Relaxed surfaces of PtV2Se6 (C2/m)

Miller indices refer to the conventional cell with roughly a = 12.5 Å, b = 3.2 Å, c = 10.2 Å, beta = 116.0°. A slab's termination, or an adsorbate's site, needn't be the most stable one. Unless it was free, the lattice is the bulk crystal's, which may come from another functional.

A (20-1) slab (3 Pt, 18 Se and 6 V atoms), relaxed in r2SCAN+rVV10:
27
Lattice="3.2081 0 0 1.6041 9.3179 0 0 0 30.4987" pbc="T T F"
Se 3.208 8.921 7.26
Se 1.604 3.177 7.742
Se 3.208 5.992 7.848
V 1.604 7.708 8.749
Pt 1.604 1.167 9.137
V 3.208 3.95 9.503
Se 1.604 5.662 10.422
Se 3.208 8.466 10.515
Se 1.604 2.75 10.995
Se 3.208 0.736 13.388
Se 3.208 4.331 13.862
Se 1.604 7.137 13.96
V 3.208 8.85 14.876
Pt 3.208 2.315 15.249
V 1.604 5.099 15.623
Se 3.208 6.811 16.539
Se 3.208 0.3 16.636
Se 3.208 3.895 17.111
Se 1.604 1.881 19.503
Se 1.604 5.483 19.984
Se 3.208 8.286 20.076
V 3.208 0.681 20.995
Pt 1.604 3.464 21.362
V 3.208 6.241 21.749
Se 1.604 7.957 22.651
Se 1.604 1.454 22.757
Se 1.604 5.028 23.239

A (40-3) slab (4 Pt, 24 Se and 8 V atoms), relaxed in r2SCAN+rVV10:
36
Lattice="3.2081 0 0 1.6041 20.7146 0 0 0 26.6431" pbc="T T F"
Se 3.208 1.6 7.351
Se 1.604 18.714 7.866
Se 3.208 4.609 8.666
V 1.604 2.787 8.855
Pt 3.208 0.016 9.241
Se 1.604 16.06 9.253
V 3.208 17.963 9.632
Se 3.208 13.314 9.968
Se 3.208 2.045 10.609
Se 3.208 9.736 10.58
Se 1.604 19.182 11.122
V 1.604 14.576 11.422
Se 3.208 16.482 11.813
Pt 3.208 11.8 11.895
Se 3.208 7.115 12.041
V 1.604 9.024 12.366
Se 1.604 4.43 12.83
Se 3.208 13.868 13.196
Se 1.604 0.851 13.447
Se 3.208 10.288 13.814
V 3.208 5.694 14.277
Se 1.604 7.604 14.602
Pt 1.604 2.918 14.748
Se 3.208 18.951 14.83
V 3.208 0.142 15.221
Se 1.604 16.251 15.521
Se 1.604 12.674 16.034
Se 1.604 4.983 16.063
Se 1.604 1.404 16.675
V 3.208 17.47 17.011
Pt 1.604 14.702 17.402
Se 1.604 19.373 17.39
V 3.208 11.932 17.788
Se 1.604 10.109 17.977
Se 1.604 16.72 18.778
Se 1.604 13.119 19.292

A (40-1) slab (4 Pt, 24 Se and 8 V atoms), relaxed in r2SCAN+rVV10:
36
Lattice="3.2081 0 0 1.6041 18.5147 0 0 0 29.186" pbc="T T F"
Se 3.208 6.987 7.745
Se 3.208 3.737 8
V 1.604 5.38 8.797
Se 3.208 10.218 9.339
Pt 3.208 7.879 10.03
Se 1.604 12.847 10.33
Se 3.208 5.511 10.701
Se 1.604 15.821 10.714
V 1.604 10.387 11.258
V 3.208 14.189 11.73
Se 3.208 8.78 12.296
Se 3.208 0.541 12.366
Se 3.208 11.72 12.67
Pt 1.604 16.689 12.999
Se 1.604 3.152 13.441
Se 1.604 14.333 13.644
Se 1.604 6.079 13.903
V 1.604 0.665 14.29
V 3.208 4.442 14.896
Se 1.604 17.542 15.283
Se 1.604 9.289 15.542
Se 3.208 1.955 15.745
Pt 1.604 6.932 16.187
Se 3.208 11.901 16.516
Se 1.604 4.566 16.82
Se 3.208 14.842 16.89
V 3.208 9.433 17.456
V 1.604 13.234 17.928
Se 1.604 7.801 18.472
Se 3.208 18.11 18.485
Se 1.604 10.774 18.856
Pt 3.208 15.743 19.156
Se 3.208 13.403 19.847
V 1.604 18.241 20.389
Se 1.604 1.37 21.186
Se 3.208 16.634 21.441
